Relaxed structures from a DFT study of an adlayer of Cp on Ni/Si-terminated NiSi(010) (axes b < a < c)

They can include metastable forms and reference structures, such as a clean host or a free molecule. Learned potentials proposed many of the starting structures, and made any amorphous part.

A slab (C20H20Ni60Si60), relaxed in rev-vdW-DF2 with the first 48 atoms held:
160
Lattice="15.2252 0 0 -4.7476 11.3801 0 0 0 25" pbc="T T F"
Ni 6.304 1.151 6
Ni 13.917 1.151 6
Ni 0.941 2.584 6
Ni 8.554 2.584 6
Si 3.21 2.788 6
Si 10.822 2.788 6
Si -1.292 3.429 6
Si 6.32 3.429 6
Ni 2.184 4.944 6
Ni 9.797 4.944 6
Ni 4.434 6.378 6
Ni 12.046 6.378 6
Si -0.91 6.582 6
Si 6.702 6.582 6
Si 2.2 7.222 6
Si 9.813 7.222 6
Ni -1.936 8.738 6
Ni 5.677 8.738 6
Ni 0.314 10.171 6
Ni 7.926 10.171 6
Si 2.582 10.375 6
Si 10.195 10.375 6
Si -1.92 11.015 6
Si 5.693 11.015 6
Si 4.785 0.365 7.682
Si 12.397 0.365 7.682
Si 0.283 1.005 7.682
Si 7.895 1.005 7.682
Ni 2.552 1.209 7.682
Ni 10.164 1.209 7.682
Ni 4.801 2.643 7.682
Ni 12.414 2.643 7.682
Si 0.665 4.158 7.682
Si 8.277 4.158 7.682
Si 3.775 4.798 7.682
Si 11.388 4.798 7.682
Ni -1.569 5.003 7.682
Ni 6.044 5.003 7.682
Ni 0.681 6.436 7.682
Ni 8.294 6.436 7.682
Si 4.157 7.952 7.682
Si 11.77 7.952 7.682
Si -0.345 8.592 7.682
Si 7.268 8.592 7.682
Ni 1.924 8.796 7.682
Ni 9.537 8.796 7.682
Ni -3.439 10.229 7.682
Ni 4.174 10.229 7.682
Si 3.092 2.833 9.248
Si 6.436 3.335 9.22
Ni 9.807 4.912 9.339
Ni 2.143 4.973 9.332
Si 6.652 6.665 9.256
Si 9.893 7.237 9.331
Ni 5.644 8.763 9.344
Si 10.147 10.378 9.348
Si -1.928 10.996 9.342
Ni 6.325 1.083 9.377
Ni 13.876 1.15 9.418
Ni 8.585 2.525 9.373
Ni 0.877 2.59 9.393
Si 10.83 2.768 9.367
Si -1.341 3.424 9.376
Ni 4.39 6.403 9.367
Ni 12.068 6.364 9.395
Si -0.868 6.559 9.386
Si 2.217 7.263 9.373
Ni -1.904 8.712 9.372
Ni 0.299 10.135 9.41
Ni 7.871 10.18 9.424
Si 2.569 10.335 9.36
Si 5.633 11.045 9.39
Ni 4.781 2.666 10.69
Ni 6.057 4.966 10.681
Ni 8.32 6.427 10.767
Si 4.711 0.414 10.968
Ni 2.549 1.229 11.017
Si 8.244 4.184 11.018
Si 3.742 4.771 10.986
Ni -1.555 4.969 11.036
Si 11.794 8.04 11.014
Si 7.261 8.48 11.046
Ni -3.441 10.272 10.997
Si 12.269 0.407 11.064
Si 0.316 1.014 11.065
Si 0.705 4.21 11.102
Si 11.284 4.802 11.097
Ni 0.788 6.455 11.068
Si 4.345 7.97 11.14
Si -0.291 8.498 11.13
Ni 2 8.765 11.14
Ni 9.545 8.797 11.065
Ni 4.107 10.261 11.057
Si 7.837 1.117 11.21
Ni 10.083 1.183 11.182
Ni 12.29 2.69 11.151
Ni 13.852 1.155 12.444
Ni 12.054 6.364 12.396
Ni 6.05 1.304 12.539
Ni 4.749 6.075 12.506
Ni 7.809 10.119 12.468
Ni 0.146 10.224 12.497
Si 3.449 2.786 12.573
Si 10.512 2.949 12.608
Si -1.214 3.383 12.64
Si 5.989 3.663 12.581
Si 7.05 6.346 12.621
Si 10.054 10.491 12.593
Ni 1.073 2.586 12.651
Si -0.905 6.479 12.688
Ni -1.89 8.568 12.731
Si 2.381 10.527 12.669
Si -2.031 10.94 12.73
Ni 8.21 2.833 12.8
Ni 2.301 4.941 12.812
Ni 9.492 5.293 12.811
Si 2.674 7.242 12.799
Si 5.625 10.746 12.757
Si 10.134 7.511 12.87
Ni 5.897 8.363 12.863
C -0.288 5.627 14.342
C 3.248 9.96 14.292
C 10.831 10.117 14.293
C -0.755 4.136 14.352
C 3.22 8.388 14.377
C -2.919 10.608 14.45
C 0.522 3.304 14.492
C 10.8 8.563 14.459
C 4.734 10.415 14.473
C 10.609 3.069 14.55
C 1.213 5.559 14.557
C -2.978 8.209 14.644
C 1.625 4.22 14.722
C 10.459 4.543 14.716
C 4.652 8.023 14.665
C -2.153 9.327 14.711
C 9.219 2.543 14.776
C 5.478 9.134 14.778
H 8.974 1.496 14.92
C 9.111 4.857 14.944
H 11.305 5.212 14.857
H 0.479 2.36 15.049
H 11.455 2.567 15.035
C 8.351 3.614 14.979
H 4.919 7.034 15.043
H -2.678 7.23 15.023
H -1.5 3.934 15.14
H 1.717 6.36 15.096
H -1.148 9.324 15.139
H 2.648 10.369 15.124
H 10.19 10.596 15.051
H 2.558 3.913 15.197
H -0.746 6.183 15.182
H 2.577 8.089 15.225
H -2.796 11.37 15.236
H 7.31 3.539 15.283
H 8.73 5.813 15.3
H 10.2 8.26 15.338
H 6.458 9.132 15.261
H 4.857 11.159 15.274

A slab (C20H20Ni60Si60), relaxed in rev-vdW-DF2 with the first 48 atoms held:
160
Lattice="15.2252 0 0 -4.7476 11.3801 0 0 0 25" pbc="T T F"
Ni 6.304 1.151 6
Ni 13.917 1.151 6
Ni 0.941 2.584 6
Ni 8.554 2.584 6
Si 3.21 2.788 6
Si 10.822 2.788 6
Si -1.292 3.429 6
Si 6.32 3.429 6
Ni 2.184 4.944 6
Ni 9.797 4.944 6
Ni 4.434 6.378 6
Ni 12.046 6.378 6
Si -0.91 6.582 6
Si 6.702 6.582 6
Si 2.2 7.222 6
Si 9.813 7.222 6
Ni -1.936 8.738 6
Ni 5.677 8.738 6
Ni 0.314 10.171 6
Ni 7.926 10.171 6
Si 2.582 10.375 6
Si 10.195 10.375 6
Si -1.92 11.015 6
Si 5.693 11.015 6
Si 4.785 0.365 7.682
Si 12.397 0.365 7.682
Si 0.283 1.005 7.682
Si 7.895 1.005 7.682
Ni 2.552 1.209 7.682
Ni 10.164 1.209 7.682
Ni 4.801 2.643 7.682
Ni 12.414 2.643 7.682
Si 0.665 4.158 7.682
Si 8.277 4.158 7.682
Si 3.775 4.798 7.682
Si 11.388 4.798 7.682
Ni -1.569 5.003 7.682
Ni 6.044 5.003 7.682
Ni 0.681 6.436 7.682
Ni 8.294 6.436 7.682
Si 4.157 7.952 7.682
Si 11.77 7.952 7.682
Si -0.345 8.592 7.682
Si 7.268 8.592 7.682
Ni 1.924 8.796 7.682
Ni 9.537 8.796 7.682
Ni -3.439 10.229 7.682
Ni 4.174 10.229 7.682
Si 3.173 2.801 9.323
Si 6.355 3.37 9.296
Ni 9.806 4.949 9.296
Si 6.615 6.631 9.254
Si 9.905 7.266 9.321
Ni 5.652 8.758 9.32
Si 2.55 10.35 9.344
Si 10.153 10.375 9.343
Ni 6.288 1.113 9.381
Ni 13.892 1.147 9.402
Ni 8.549 2.544 9.371
Ni 0.927 2.584 9.399
Si 10.805 2.771 9.352
Si -1.315 3.411 9.356
Ni 2.176 4.935 9.379
Ni 4.386 6.364 9.383
Ni 12.065 6.381 9.374
Si -0.883 6.579 9.361
Si 2.219 7.231 9.36
Ni -1.919 8.735 9.363
Ni 0.283 10.152 9.411
Ni 7.886 10.177 9.41
Si -1.925 11.035 9.377
Si 5.664 11.041 9.365
Ni 8.307 6.452 10.686
Ni 4.79 2.671 10.946
Ni 6.07 4.962 10.861
Si 4.735 0.422 11.034
Si 12.273 0.422 11.029
Si 8.269 4.212 10.954
Si 11.327 4.795 11.007
Ni -1.567 4.982 10.99
Ni 0.75 6.451 11.036
Si 11.771 8.029 11.018
Si 7.269 8.494 11.026
Ni 4.16 10.23 10.988
Ni -3.455 10.267 10.995
Si 0.314 1.012 11.062
Si 7.868 0.965 11.105
Ni 2.561 1.234 11.13
Ni 10.115 1.204 11.122
Ni 12.301 2.698 11.1
Si 0.656 4.207 11.072
Si 3.747 4.753 11.108
Si 4.286 7.996 11.074
Si -0.319 8.496 11.093
Ni 1.97 8.752 11.095
Ni 9.547 8.796 11.077
Ni 13.834 1.172 12.43
Ni 4.676 6.283 12.419
Ni 12.011 6.335 12.398
Ni 8.427 2.659 12.498
Ni 0.156 10.169 12.485
Ni 7.796 10.154 12.45
Ni 6.194 1.11 12.635
Ni 0.948 2.607 12.641
Si -1.289 3.416 12.64
Si 6.295 3.486 12.616
Ni 9.62 5.201 12.55
Si 7.041 6.396 12.572
Si -0.955 6.493 12.638
Si 2.437 10.425 12.599
Si 10.041 10.498 12.597
Si 3.243 2.822 12.706
Si 10.609 3.034 12.671
Ni -1.92 8.561 12.7
Si 5.604 10.802 12.736
Si -2.059 10.894 12.725
Ni 2.166 5 12.804
Si 2.619 7.284 12.796
Ni 5.89 8.446 12.813
Si 10.082 7.457 12.899
C 4.296 2.61 14.313
C -0.828 4.186 14.344
C -0.402 5.687 14.317
C 3.239 9.949 14.26
C 10.813 10.1 14.295
C 5.127 1.334 14.403
C 5.408 3.675 14.407
C 3.247 8.388 14.376
C 4.7 10.47 14.443
C 0.471 3.394 14.497
C 1.091 5.671 14.542
C 10.761 8.548 14.459
C -2.927 10.568 14.455
H 4.608 0.4 14.637
H 5.098 4.706 14.623
C 4.703 8.064 14.599
C -3.026 8.17 14.631
C 1.544 4.351 14.727
C 5.49 9.21 14.731
C -2.182 9.272 14.704
H 5.007 7.096 15.003
H -2.75 7.174 14.983
H 0.454 2.458 15.073
H -1.572 3.975 15.13
H -0.888 6.249 15.134
H 1.569 6.5 15.063
H -1.177 9.243 15.133
H 2.599 10.361 15.058
H 10.18 10.588 15.054
C 6.31 1.682 15.164
H 3.651 2.662 15.219
C 6.452 3.052 15.234
H 6.467 9.233 15.218
H -2.796 11.323 15.249
H 4.79 11.251 15.214
H 2.464 4.1 15.254
H 2.659 8.084 15.262
H 10.165 8.245 15.338
H 7.002 0.964 15.604
H 7.297 3.586 15.67

A slab (C20H20Ni60Si60), relaxed in rev-vdW-DF2 with the first 48 atoms held:
160
Lattice="15.2252 0 0 -4.7476 11.3801 0 0 0 25" pbc="T T F"
Ni 6.304 1.151 6
Ni 13.917 1.151 6
Ni 0.941 2.584 6
Ni 8.554 2.584 6
Si 3.21 2.788 6
Si 10.822 2.788 6
Si -1.292 3.429 6
Si 6.32 3.429 6
Ni 2.184 4.944 6
Ni 9.797 4.944 6
Ni 4.434 6.378 6
Ni 12.046 6.378 6
Si -0.91 6.582 6
Si 6.702 6.582 6
Si 2.2 7.222 6
Si 9.813 7.222 6
Ni -1.936 8.738 6
Ni 5.677 8.738 6
Ni 0.314 10.171 6
Ni 7.926 10.171 6
Si 2.582 10.375 6
Si 10.195 10.375 6
Si -1.92 11.015 6
Si 5.693 11.015 6
Si 4.785 0.365 7.682
Si 12.397 0.365 7.682
Si 0.283 1.005 7.682
Si 7.895 1.005 7.682
Ni 2.552 1.209 7.682
Ni 10.164 1.209 7.682
Ni 4.801 2.643 7.682
Ni 12.414 2.643 7.682
Si 0.665 4.158 7.682
Si 8.277 4.158 7.682
Si 3.775 4.798 7.682
Si 11.388 4.798 7.682
Ni -1.569 5.003 7.682
Ni 6.044 5.003 7.682
Ni 0.681 6.436 7.682
Ni 8.294 6.436 7.682
Si 4.157 7.952 7.682
Si 11.77 7.952 7.682
Si -0.345 8.592 7.682
Si 7.268 8.592 7.682
Ni 1.924 8.796 7.682
Ni 9.537 8.796 7.682
Ni -3.439 10.229 7.682
Ni 4.174 10.229 7.682
Ni 13.911 1.142 9.348
Ni 6.273 1.162 9.338
Si 10.774 2.791 9.325
Si -0.922 6.555 9.335
Si 6.687 6.6 9.342
Si 2.227 7.188 9.316
Ni -1.927 8.718 9.348
Ni 5.661 8.764 9.349
Si 2.558 10.413 9.332
Si 10.175 10.371 9.33
Ni 0.937 2.548 9.401
Ni 8.508 2.6 9.409
Si 3.192 2.76 9.351
Si -1.268 3.424 9.352
Si 6.301 3.439 9.355
Ni 2.195 4.903 9.377
Ni 9.778 4.95 9.388
Ni 4.412 6.378 9.398
Ni 12.052 6.352 9.359
Si 9.818 7.217 9.351
Ni 0.287 10.167 9.395
Ni 7.913 10.176 9.36
Si -1.901 11.029 9.363
Si 5.687 11.045 9.355
Si 12.335 0.423 10.99
Ni 4.791 2.635 11.007
Ni 12.394 2.658 10.97
Si 8.197 4.281 11.026
Si 11.443 4.76 11.007
Ni 6 5.051 11.019
Ni 0.727 6.401 10.96
Si 4.131 8.048 11.016
Si 11.78 7.956 11.01
Si -0.344 8.486 11.044
Si 7.274 8.591 10.993
Ni 1.911 8.797 10.95
Ni 9.574 8.766 11.025
Ni -3.408 10.208 10.959
Ni 4.157 10.303 10.984
Si 4.798 0.404 11.066
Si 0.295 0.941 11.056
Si 7.836 0.977 11.063
Ni 10.129 1.241 11.053
Si 0.695 4.157 11.062
Si 3.733 4.732 11.133
Ni -1.496 4.936 11.087
Ni 8.257 6.533 11.051
Ni 2.573 1.167 11.152
Ni 8.42 2.637 12.439
Ni 9.782 5.077 12.445
Ni 7.903 10.143 12.41
Ni 12.106 6.298 12.462
Ni 4.362 6.435 12.472
Ni 5.645 8.88 12.533
Ni 0.226 10.122 12.473
Ni 13.881 1.021 12.601
Ni 0.819 2.55 12.552
Si 10.656 2.952 12.575
Si 6.289 3.419 12.618
Si 6.577 6.77 12.628
Si 2.208 7.199 12.594
Si 2.513 10.361 12.592
Si 10.151 10.383 12.551
Si 3.145 2.768 12.729
Si 13.784 3.297 12.732
Si -0.842 6.519 12.663
Ni -1.902 8.531 12.657
Si -2.02 10.829 12.728
Ni 6.262 1.054 12.766
Ni 2.115 4.83 12.768
Si 10.057 7.338 12.798
Si 5.886 11.188 12.801
C 11.394 2.471 14.261
C 4.239 2.566 14.331
C 0.149 6.38 14.322
C 10.847 9.955 14.262
C 11.313 0.913 14.367
C 4.996 1.252 14.422
C 12.884 2.912 14.448
C 5.402 3.583 14.41
C 1.322 7.385 14.383
C 10.774 8.398 14.38
C 12.749 0.508 14.502
C 0.884 5.059 14.457
C -3.007 8.009 14.52
C -2.899 10.419 14.458
H 4.458 0.33 14.64
C 13.613 1.596 14.629
H 1.102 8.428 14.633
H 0.33 4.152 14.702
H 5.175 4.624 14.663
C -2.159 9.114 14.656
H 8.259 10.877 14.829
H -2.732 7.011 14.879
C 6.272 1.507 15.024
H 10.763 2.943 15.031
H 10.215 10.424 15.031
H -0.616 1.532 15.072
C 6.488 2.887 15.099
C 2.16 5.316 15.056
C 2.396 6.691 15.097
H -1.172 9.066 15.12
H 3.584 2.666 15.226
H -0.529 6.534 15.191
H 10.735 0.594 15.254
H 13.02 3.623 15.28
H 10.198 8.084 15.27
H -2.78 11.139 15.285
H 6.94 0.747 15.429
H 7.389 3.369 15.482
H 2.814 4.564 15.493
H 3.302 7.169 15.472

A slab (C25H25Ni60Si60), relaxed in rev-vdW-DF2 with the first 48 atoms held:
170
Lattice="15.2252 0 0 -4.7476 11.3801 0 0 0 25" pbc="T T F"
Ni 6.304 1.151 6
Ni 13.917 1.151 6
Ni 0.941 2.584 6
Ni 8.554 2.584 6
Si 3.21 2.788 6
Si 10.822 2.788 6
Si -1.292 3.429 6
Si 6.32 3.429 6
Ni 2.184 4.944 6
Ni 9.797 4.944 6
Ni 4.434 6.378 6
Ni 12.046 6.378 6
Si -0.91 6.582 6
Si 6.702 6.582 6
Si 2.2 7.222 6
Si 9.813 7.222 6
Ni -1.936 8.738 6
Ni 5.677 8.738 6
Ni 0.314 10.171 6
Ni 7.926 10.171 6
Si 2.582 10.375 6
Si 10.195 10.375 6
Si -1.92 11.015 6
Si 5.693 11.015 6
Si 4.785 0.365 7.682
Si 12.397 0.365 7.682
Si 0.283 1.005 7.682
Si 7.895 1.005 7.682
Ni 2.552 1.209 7.682
Ni 10.164 1.209 7.682
Ni 4.801 2.643 7.682
Ni 12.414 2.643 7.682
Si 0.665 4.158 7.682
Si 8.277 4.158 7.682
Si 3.775 4.798 7.682
Si 11.388 4.798 7.682
Ni -1.569 5.003 7.682
Ni 6.044 5.003 7.682
Ni 0.681 6.436 7.682
Ni 8.294 6.436 7.682
Si 4.157 7.952 7.682
Si 11.77 7.952 7.682
Si -0.345 8.592 7.682
Si 7.268 8.592 7.682
Ni 1.924 8.796 7.682
Ni 9.537 8.796 7.682
Ni -3.439 10.229 7.682
Ni 4.174 10.229 7.682
Si 5.746 10.904 9.246
Ni 13.913 1.113 9.332
Ni 6.274 1.173 9.34
Si 10.821 2.866 9.312
Si -1.261 3.405 9.31
Ni 9.788 4.953 9.343
Si -0.933 6.612 9.334
Si 2.2 7.207 9.345
Si 2.546 10.401 9.301
Ni 0.943 2.579 9.383
Ni 8.524 2.602 9.366
Si 3.244 2.792 9.375
Si 6.341 3.458 9.368
Ni 2.217 4.931 9.412
Ni 4.438 6.372 9.416
Ni 12.008 6.371 9.407
Si 6.704 6.567 9.351
Si 9.795 7.233 9.362
Ni -1.973 8.732 9.392
Ni 5.671 8.68 9.38
Ni 7.932 10.105 9.369
Ni 0.284 10.203 9.39
Si 10.182 10.334 9.353
Si -1.947 11.014 9.358
Ni 10.155 1.176 10.678
Si 12.414 0.365 11.016
Si 4.75 0.48 11.046
Si 7.826 0.945 11.003
Ni 2.527 1.238 10.995
Ni 12.47 2.639 10.972
Si 0.598 4.234 10.994
Ni -1.556 5.02 10.975
Ni 8.285 6.444 11.018
Ni 0.66 6.481 11.037
Si 4.125 8.01 11.049
Si -0.308 8.601 11.007
Ni 1.928 8.841 10.986
Ni -3.504 10.218 11.046
Ni 4.149 10.252 10.962
Si 0.239 0.954 11.05
Ni 4.88 2.713 11.084
Si 8.474 4.18 11.121
Si 11.384 4.724 11.089
Si 3.871 4.767 11.101
Ni 6.15 4.989 11.12
Si 11.673 7.919 11.091
Ni 9.491 8.716 11.149
Si 7.222 8.626 11.195
Ni 8.702 2.339 12.436
Ni 0.842 2.605 12.415
Ni -1.968 8.771 12.408
Ni 2.164 4.9 12.485
Ni 0.277 10.226 12.542
Si 5.673 11.159 12.476
Si 10.96 2.378 12.633
Ni 12.049 6.292 12.602
Ni 4.429 6.414 12.594
Si 2.241 7.188 12.595
Si 2.546 10.367 12.646
Si 10.081 10.387 12.588
Si -1.918 11.021 12.595
Ni 13.848 1.186 12.704
Si 3.094 2.786 12.666
Si -1.291 3.461 12.69
Si -0.962 6.744 12.669
Si 6.668 6.659 12.661
Si 9.817 6.872 12.744
Ni 7.788 10.278 12.747
Ni 6.301 1.182 12.782
Si 6.707 3.472 12.795
Ni 5.569 8.827 12.776
Ni 10.034 4.487 12.883
C 3.274 0.401 14.309
C 3.677 1.911 14.315
C -2.142 5.745 14.336
C 7.465 6.095 14.302
C 2.679 7.967 14.303
C 3.029 9.484 14.318
C -1.755 4.266 14.428
C 7.365 4.533 14.384
C -0.159 10.997 14.428
C -0.785 6.472 14.549
C 8.959 6.502 14.487
C 4.015 7.228 14.469
C 10.181 10.478 14.519
C 14.751 0.58 14.641
C 5.165 1.898 14.554
C 4.497 9.531 14.598
C 5.644 0.591 14.703
C 8.781 4.114 14.666
C 5.033 8.252 14.742
C 8.792 9.941 14.715
C 13.393 0.876 14.849
H 0.36 1.266 14.785
H 12.653 3.654 14.842
C 9.651 5.191 14.789
H 8.563 8.895 14.881
C 7.906 11.005 14.886
H 9.012 3.114 15.041
H -0.864 7.455 15.039
H 11.019 9.996 15.037
H -0.171 10.055 14.993
H 4.959 10.426 15.015
H 2.558 0.161 15.113
H 3.174 2.452 15.138
H 5.645 2.736 15.055
H 12.334 6.052 15.085
H 4.025 6.312 15.075
H 6.884 6.499 15.142
H 1.946 7.721 15.088
H 2.477 9.982 15.129
H 6.573 0.355 15.221
H 12.989 1.825 15.186
C -0.467 4.256 15.201
H 6.723 4.266 15.243
C 0.098 5.481 15.209
H 5.978 8.058 15.246
H 6.876 10.923 15.222
H 10.617 5.139 15.293
H 9.104 7.229 15.3
H -0.008 3.353 15.608
H 1.068 5.72 15.647

A slab (C25H25Ni60Si60), relaxed in rev-vdW-DF2 with the first 48 atoms held:
170
Lattice="15.2252 0 0 -4.7476 11.3801 0 0 0 25" pbc="T T F"
Ni 6.304 1.151 6
Ni 13.917 1.151 6
Ni 0.941 2.584 6
Ni 8.554 2.584 6
Si 3.21 2.788 6
Si 10.822 2.788 6
Si -1.292 3.429 6
Si 6.32 3.429 6
Ni 2.184 4.944 6
Ni 9.797 4.944 6
Ni 4.434 6.378 6
Ni 12.046 6.378 6
Si -0.91 6.582 6
Si 6.702 6.582 6
Si 2.2 7.222 6
Si 9.813 7.222 6
Ni -1.936 8.738 6
Ni 5.677 8.738 6
Ni 0.314 10.171 6
Ni 7.926 10.171 6
Si 2.582 10.375 6
Si 10.195 10.375 6
Si -1.92 11.015 6
Si 5.693 11.015 6
Si 4.785 0.365 7.682
Si 12.397 0.365 7.682
Si 0.283 1.005 7.682
Si 7.895 1.005 7.682
Ni 2.552 1.209 7.682
Ni 10.164 1.209 7.682
Ni 4.801 2.643 7.682
Ni 12.414 2.643 7.682
Si 0.665 4.158 7.682
Si 8.277 4.158 7.682
Si 3.775 4.798 7.682
Si 11.388 4.798 7.682
Ni -1.569 5.003 7.682
Ni 6.044 5.003 7.682
Ni 0.681 6.436 7.682
Ni 8.294 6.436 7.682
Si 4.157 7.952 7.682
Si 11.77 7.952 7.682
Si -0.345 8.592 7.682
Si 7.268 8.592 7.682
Ni 1.924 8.796 7.682
Ni 9.537 8.796 7.682
Ni -3.439 10.229 7.682
Ni 4.174 10.229 7.682
Si 3.186 2.794 9.345
Si -1.3 3.411 9.344
Si 6.345 3.388 9.307
Ni 9.795 4.94 9.313
Si -0.9 6.591 9.346
Si 6.682 6.596 9.33
Si 9.853 7.242 9.329
Ni -1.931 8.749 9.35
Ni 5.663 8.729 9.326
Si 10.164 10.39 9.337
Ni 6.289 1.114 9.404
Ni 13.903 1.151 9.405
Ni 0.935 2.587 9.396
Ni 8.555 2.561 9.389
Si 10.81 2.768 9.352
Ni 2.168 4.942 9.355
Ni 4.415 6.36 9.381
Ni 12.044 6.379 9.368
Si 2.225 7.227 9.353
Ni 0.275 10.156 9.399
Ni 7.895 10.161 9.389
Si 2.55 10.327 9.351
Si 5.673 11.015 9.36
Si -1.945 11.056 9.392
Ni 6.054 4.958 10.926
Ni 8.351 6.471 10.91
Si 4.681 0.402 11.018
Si 12.318 0.396 11.007
Si 7.932 0.906 11.019
Ni 4.78 2.678 10.998
Si 8.311 4.247 11.019
Si 11.313 4.759 11.029
Ni -1.564 4.987 10.96
Ni 0.733 6.456 11.013
Si 11.758 8.058 10.98
Ni 9.517 8.829 11.035
Ni 4.173 10.194 11.01
Ni -3.456 10.287 11.013
Si 0.324 1.032 11.08
Ni 10.168 1.149 11.127
Ni 12.334 2.68 11.083
Si 0.671 4.209 11.069
Si 3.715 4.781 11.072
Si 4.254 7.958 11.07
Si -0.336 8.503 11.079
Si 7.24 8.517 11.051
Ni 1.955 8.748 11.087
Ni 2.561 1.258 11.197
Ni 12.032 6.363 12.317
Ni 13.841 1.169 12.438
Ni 8.483 2.58 12.395
Ni 6.251 1.123 12.466
Ni 4.583 6.26 12.468
Ni 0.131 10.163 12.486
Ni 7.765 10.165 12.485
Si -1.271 3.415 12.593
Si 6.381 3.412 12.571
Si 6.88 6.427 12.629
Si -0.956 6.504 12.611
Si 2.416 10.423 12.597
Si 10.019 10.491 12.59
Ni 0.958 2.624 12.678
Si 3.282 2.934 12.737
Si 10.673 2.873 12.656
Ni -1.936 8.563 12.69
Ni 2.125 5.02 12.82
Ni 9.702 5.129 12.762
Si 2.543 7.293 12.804
Si 10.051 7.436 12.771
Ni 5.808 8.468 12.807
Si 5.576 10.814 12.78
Si -2.071 10.895 12.79
C -0.924 4.199 14.311
C -0.453 5.688 14.295
C 3.179 9.944 14.275
C 10.753 10.028 14.281
C 5.809 3.133 14.363
H 11.789 5.208 14.414
C 3.16 8.384 14.389
C 10.704 8.469 14.389
C 6.227 1.667 14.485
C 4.293 3.075 14.478
C 0.336 3.368 14.509
C 1.038 5.628 14.543
C 4.649 10.434 14.476
C -2.996 10.499 14.481
C 11.02 3.077 14.601
C 10.92 4.566 14.557
C 4.608 8.032 14.608
C -3.078 8.098 14.572
C 1.425 4.286 14.749
C -2.243 9.205 14.7
C 5.42 9.159 14.741
H 7.243 1.435 14.817
H 11.969 2.607 14.879
H 3.913 3.995 14.929
H -2.793 7.111 14.936
H 4.897 7.048 14.986
H 10.107 10.484 15.049
C 5.101 0.972 15.069
C 4.007 1.793 15.149
H 0.275 2.438 15.087
H 6.236 3.795 15.136
H 13.539 4.012 15.082
C 9.677 4.949 15.085
H -0.933 6.259 15.11
H 1.522 6.427 15.104
H 2.542 10.379 15.063
H -1.253 9.171 15.158
H 6.397 9.16 15.229
C 9.792 2.664 15.302
H 2.288 3.994 15.336
H 9.367 5.965 15.323
H 2.563 8.08 15.27
H 10.105 8.149 15.262
H -2.895 11.215 15.31
H 4.739 11.163 15.294
H 0.38 11.31 15.395
H 3.024 1.508 15.527
H 9.541 1.632 15.53
C 9.009 3.757 15.553
H 8.034 3.744 16.035
